Relaxed structures from a DFT study of cyclo[C(CH2CH2)CHCHCHCH] adsorbed on Mo(110)

They can include metastable forms and reference structures, such as a clean host or a free molecule. Learned potentials proposed many of the starting structures, and made any amorphous part.

A slab (C7H8Mo64), relaxed in rev-vdW-DF2 with the first 32 atoms held:
79
Lattice="10.9074 0 0 -3.6358 10.2836 0 0 0 22.5" pbc="T T F"
Mo 0 0 6
Mo 2.727 0 6
Mo 5.454 0 6
Mo 8.181 0 6
Mo -0.909 2.571 6
Mo 1.818 2.571 6
Mo 4.545 2.571 6
Mo 7.272 2.571 6
Mo -1.818 5.142 6
Mo 0.909 5.142 6
Mo 3.636 5.142 6
Mo 6.363 5.142 6
Mo -2.727 7.713 6
Mo 0 7.713 6
Mo 2.727 7.713 6
Mo 5.454 7.713 6
Mo 0.909 1.285 8.226
Mo 3.636 1.285 8.226
Mo 6.363 1.285 8.226
Mo 9.089 1.285 8.226
Mo 0 3.856 8.226
Mo 2.727 3.856 8.226
Mo 5.454 3.856 8.226
Mo 8.181 3.856 8.226
Mo -0.909 6.427 8.226
Mo 1.818 6.427 8.226
Mo 4.545 6.427 8.226
Mo 7.272 6.427 8.226
Mo -1.818 8.998 8.226
Mo 0.909 8.998 8.226
Mo 3.636 8.998 8.226
Mo 6.363 8.998 8.226
Mo 1.825 2.563 10.449
Mo 9.074 5.12 10.435
Mo 5.454 7.718 10.443
Mo 5.456 0.021 10.468
Mo 8.181 0.01 10.474
Mo -0.902 2.567 10.466
Mo 4.551 2.57 10.48
Mo 7.289 2.574 10.456
Mo 0.903 5.136 10.457
Mo 6.356 5.145 10.469
Mo 3.619 5.155 10.461
Mo -0.011 7.696 10.451
Mo 2.718 7.719 10.459
Mo 8.175 7.703 10.463
Mo -3.618 10.275 10.473
Mo -0.902 10.275 10.469
Mo 0.94 1.288 12.593
Mo 9.054 1.299 12.614
Mo 3.661 1.378 12.638
Mo 0.017 3.83 12.583
Mo 8.194 3.85 12.59
Mo 2.705 3.892 12.598
Mo 5.473 3.896 12.579
Mo -0.901 6.437 12.62
Mo 7.242 6.448 12.59
Mo 4.535 6.452 12.594
Mo 0.92 8.994 12.624
Mo 3.694 9.001 12.568
Mo 6.388 8.992 12.607
Mo 6.346 1.278 12.688
Mo 1.795 6.41 12.705
Mo -1.83 8.981 12.699
C 5.055 1.267 14.614
C -0.979 7.601 14.643
H 3.958 1.548 14.734
C 0.267 6.759 14.652
C 1.403 7.709 14.728
C -0.521 9.01 14.696
C 0.914 9.062 14.865
H 5.535 2.116 15.136
H 2.382 7.43 15.131
H -1.153 9.819 15.082
H 0.278 5.856 15.267
H -1.824 7.289 15.262
H 2.745 10.015 15.407
C 1.665 10.247 15.406
H 5.017 0.113 16.47

A slab (C7H8Mo64), relaxed in rev-vdW-DF2 with the first 32 atoms held:
79
Lattice="10.9074 0 0 -3.6358 10.2836 0 0 0 22.5" pbc="T T F"
Mo 0 0 6
Mo 2.727 0 6
Mo 5.454 0 6
Mo 8.181 0 6
Mo -0.909 2.571 6
Mo 1.818 2.571 6
Mo 4.545 2.571 6
Mo 7.272 2.571 6
Mo -1.818 5.142 6
Mo 0.909 5.142 6
Mo 3.636 5.142 6
Mo 6.363 5.142 6
Mo -2.727 7.713 6
Mo 0 7.713 6
Mo 2.727 7.713 6
Mo 5.454 7.713 6
Mo 0.909 1.285 8.226
Mo 3.636 1.285 8.226
Mo 6.363 1.285 8.226
Mo 9.089 1.285 8.226
Mo 0 3.856 8.226
Mo 2.727 3.856 8.226
Mo 5.454 3.856 8.226
Mo 8.181 3.856 8.226
Mo -0.909 6.427 8.226
Mo 1.818 6.427 8.226
Mo 4.545 6.427 8.226
Mo 7.272 6.427 8.226
Mo -1.818 8.998 8.226
Mo 0.909 8.998 8.226
Mo 3.636 8.998 8.226
Mo 6.363 8.998 8.226
Mo 1.81 2.555 10.446
Mo 7.27 2.571 10.447
Mo -0.915 10.275 10.447
Mo 7.253 10.259 10.43
Mo 5.436 0.013 10.475
Mo 8.173 0.005 10.47
Mo 4.531 2.581 10.47
Mo 9.991 2.562 10.455
Mo -1.804 5.13 10.472
Mo 0.918 5.142 10.487
Mo 6.371 5.141 10.468
Mo 3.635 5.164 10.456
Mo -2.716 7.699 10.468
Mo 0.01 7.699 10.46
Mo 2.737 7.73 10.453
Mo 5.454 7.71 10.467
Mo 0.917 1.29 12.592
Mo 6.369 1.304 12.6
Mo 9.049 1.288 12.584
Mo 8.189 3.848 12.606
Mo 5.508 3.876 12.572
Mo 7.296 6.425 12.604
Mo 1.83 6.454 12.638
Mo 4.537 6.453 12.595
Mo -1.776 8.968 12.573
Mo 3.658 8.99 12.611
Mo 6.368 9 12.586
Mo 0.9 9.053 12.575
Mo 3.598 1.294 12.713
Mo -0.012 3.776 12.672
Mo 2.767 3.889 12.692
Mo -0.861 6.449 12.687
C 2.003 1.548 14.639
C 0.771 2.411 14.647
C 0.403 6.234 14.582
C 3.154 2.481 14.732
H 1.428 6.703 14.738
C 1.221 3.814 14.782
C 2.657 3.829 14.922
H -0.243 6.995 15.068
H 1.999 0.636 15.241
H -0.097 2.079 15.226
H 4.119 2.186 15.158
H -0.685 4.569 15.435
H 3.213 4.624 15.417
C 0.36 4.914 15.37
H 0.699 5.078 16.414

A slab (C7H8Mo64), relaxed in rev-vdW-DF2 with the first 32 atoms held:
79
Lattice="10.9074 0 0 -3.6358 10.2836 0 0 0 22.5" pbc="T T F"
Mo 0 0 6
Mo 2.727 0 6
Mo 5.454 0 6
Mo 8.181 0 6
Mo -0.909 2.571 6
Mo 1.818 2.571 6
Mo 4.545 2.571 6
Mo 7.272 2.571 6
Mo -1.818 5.142 6
Mo 0.909 5.142 6
Mo 3.636 5.142 6
Mo 6.363 5.142 6
Mo -2.727 7.713 6
Mo 0 7.713 6
Mo 2.727 7.713 6
Mo 5.454 7.713 6
Mo 0.909 1.285 8.226
Mo 3.636 1.285 8.226
Mo 6.363 1.285 8.226
Mo 9.089 1.285 8.226
Mo 0 3.856 8.226
Mo 2.727 3.856 8.226
Mo 5.454 3.856 8.226
Mo 8.181 3.856 8.226
Mo -0.909 6.427 8.226
Mo 1.818 6.427 8.226
Mo 4.545 6.427 8.226
Mo 7.272 6.427 8.226
Mo -1.818 8.998 8.226
Mo 0.909 8.998 8.226
Mo 3.636 8.998 8.226
Mo 6.363 8.998 8.226
Mo 1.808 2.553 10.429
Mo 6.374 5.165 10.44
Mo 5.459 7.732 10.442
Mo 5.451 -0.001 10.467
Mo 8.173 0.005 10.46
Mo 4.536 2.569 10.481
Mo 7.262 2.589 10.469
Mo 9.989 2.573 10.454
Mo -1.808 5.141 10.453
Mo 0.927 5.137 10.472
Mo 3.661 5.145 10.458
Mo -2.718 7.715 10.475
Mo 0.013 7.705 10.473
Mo 2.727 7.707 10.47
Mo -0.901 10.272 10.472
Mo 7.269 10.282 10.462
Mo 6.383 1.228 12.633
Mo 0.883 1.264 12.568
Mo 3.625 1.269 12.618
Mo 9.067 1.271 12.608
Mo -0.038 3.846 12.587
Mo 8.201 3.855 12.615
Mo -0.875 6.423 12.618
Mo 1.816 6.435 12.646
Mo 4.534 6.388 12.633
Mo 7.327 6.422 12.569
Mo 3.68 8.943 12.593
Mo -1.833 8.999 12.599
Mo 6.348 8.985 12.603
Mo 2.696 3.808 12.659
Mo 5.523 3.896 12.728
Mo 0.944 8.996 12.656
C 4.817 0.652 14.435
C 4.719 5.239 14.627
C 3.201 5.27 14.571
H 5.888 0.963 14.674
C 3.899 3.026 14.843
C 5.118 3.831 14.865
C 2.751 3.897 14.853
H 1.128 9.899 14.855
H 2.649 6.101 15.04
H 5.271 6.018 15.167
H 2.854 1.188 15.255
C 3.888 1.58 15.281
H 1.802 3.646 15.326
H 5.961 3.568 15.508
H 4.208 1.537 16.342

A slab (C7H8Mo64), relaxed in rev-vdW-DF2 with the first 32 atoms held:
79
Lattice="10.9074 0 0 -3.6358 10.2836 0 0 0 22.5" pbc="T T F"
Mo 0 0 6
Mo 2.727 0 6
Mo 5.454 0 6
Mo 8.181 0 6
Mo -0.909 2.571 6
Mo 1.818 2.571 6
Mo 4.545 2.571 6
Mo 7.272 2.571 6
Mo -1.818 5.142 6
Mo 0.909 5.142 6
Mo 3.636 5.142 6
Mo 6.363 5.142 6
Mo -2.727 7.713 6
Mo 0 7.713 6
Mo 2.727 7.713 6
Mo 5.454 7.713 6
Mo 0.909 1.285 8.226
Mo 3.636 1.285 8.226
Mo 6.363 1.285 8.226
Mo 9.089 1.285 8.226
Mo 0 3.856 8.226
Mo 2.727 3.856 8.226
Mo 5.454 3.856 8.226
Mo 8.181 3.856 8.226
Mo -0.909 6.427 8.226
Mo 1.818 6.427 8.226
Mo 4.545 6.427 8.226
Mo 7.272 6.427 8.226
Mo -1.818 8.998 8.226
Mo 0.909 8.998 8.226
Mo 3.636 8.998 8.226
Mo 6.363 8.998 8.226
Mo 9.983 2.552 10.431
Mo 6.371 5.149 10.432
Mo 2.734 7.719 10.448
Mo 2.73 0.001 10.453
Mo 5.45 0.003 10.463
Mo 1.808 2.572 10.463
Mo 4.527 2.587 10.474
Mo 7.264 2.58 10.469
Mo 0.898 5.127 10.458
Mo 3.629 5.145 10.482
Mo 9.082 5.131 10.457
Mo -2.709 7.705 10.476
Mo 0.011 7.705 10.475
Mo 5.461 7.713 10.468
Mo -3.63 10.28 10.468
Mo 4.544 10.28 10.462
Mo 6.402 1.242 12.598
Mo 0.913 1.264 12.58
Mo 3.629 1.271 12.598
Mo 9.097 1.284 12.594
Mo 5.425 3.817 12.639
Mo 0.021 3.862 12.608
Mo 8.122 3.861 12.581
Mo 7.288 6.413 12.604
Mo 4.597 6.463 12.563
Mo -1.819 9.001 12.603
Mo 3.649 9.018 12.599
Mo 6.357 9.009 12.61
Mo 0.905 9.052 12.578
Mo 2.713 3.873 12.749
Mo -0.914 6.389 12.697
Mo 1.849 6.467 12.697
C 4.09 3.454 14.574
C -0.161 5.013 14.637
H 5.225 3.448 14.685
C 1.082 4.166 14.663
C 0.3 6.418 14.738
C 2.226 5.099 14.819
H 3.823 2.474 15.018
C 1.729 6.439 14.951
H -0.332 7.222 15.13
H -1.026 4.689 15.223
H 1.069 3.254 15.27
C 3.532 4.625 15.403
H 4.258 5.458 15.394
H 2.279 7.255 15.418
H 3.369 4.342 16.464

A slab (C7H8Mo64), relaxed in rev-vdW-DF2 with the first 32 atoms held:
79
Lattice="10.9074 0 0 -3.6358 10.2836 0 0 0 22.5" pbc="T T F"
Mo 0 0 6
Mo 2.727 0 6
Mo 5.454 0 6
Mo 8.181 0 6
Mo -0.909 2.571 6
Mo 1.818 2.571 6
Mo 4.545 2.571 6
Mo 7.272 2.571 6
Mo -1.818 5.142 6
Mo 0.909 5.142 6
Mo 3.636 5.142 6
Mo 6.363 5.142 6
Mo -2.727 7.713 6
Mo 0 7.713 6
Mo 2.727 7.713 6
Mo 5.454 7.713 6
Mo 0.909 1.285 8.226
Mo 3.636 1.285 8.226
Mo 6.363 1.285 8.226
Mo 9.089 1.285 8.226
Mo 0 3.856 8.226
Mo 2.727 3.856 8.226
Mo 5.454 3.856 8.226
Mo 8.181 3.856 8.226
Mo -0.909 6.427 8.226
Mo 1.818 6.427 8.226
Mo 4.545 6.427 8.226
Mo 7.272 6.427 8.226
Mo -1.818 8.998 8.226
Mo 0.909 8.998 8.226
Mo 3.636 8.998 8.226
Mo 6.363 8.998 8.226
Mo 5.451 0.013 10.444
Mo 4.549 2.573 10.444
Mo 8.178 7.712 10.449
Mo 7.269 10.272 10.448
Mo 8.182 0 10.473
Mo -0.901 2.567 10.48
Mo 1.819 2.566 10.457
Mo 7.275 2.571 10.461
Mo 0.909 5.134 10.481
Mo 6.359 5.145 10.455
Mo 9.08 5.137 10.457
Mo 3.615 5.17 10.492
Mo 0.029 7.691 10.489
Mo 2.722 7.717 10.461
Mo 5.464 7.705 10.461
Mo -0.91 10.28 10.452
Mo 3.655 8.983 12.548
Mo 3.698 1.24 12.592
Mo 0.936 1.286 12.631
Mo 6.362 1.29 12.606
Mo 9.068 1.276 12.595
Mo 0.017 3.845 12.637
Mo 2.803 3.765 12.588
Mo 5.458 3.836 12.61
Mo 8.159 3.857 12.581
Mo 4.585 6.409 12.597
Mo 7.255 6.432 12.613
Mo -0.963 6.486 12.575
Mo 0.88 9.025 12.609
Mo 6.384 8.999 12.611
Mo -1.864 9.06 12.595
Mo 1.786 6.449 13.043
C 1.292 3.038 14.367
H 2.379 3.243 14.612
H -0.616 4.141 14.685
H 1.136 2.006 14.785
C 0.318 6.644 14.756
H -0.793 6.75 14.795
C 1.249 7.756 14.798
H 0.958 8.827 14.882
C 0.442 4.074 15.122
C 1.047 5.439 15.06
C 2.546 7.215 15.123
C 2.413 5.801 15.263
H 3.446 7.791 15.329
H 3.227 5.127 15.521
H 0.227 3.754 16.159
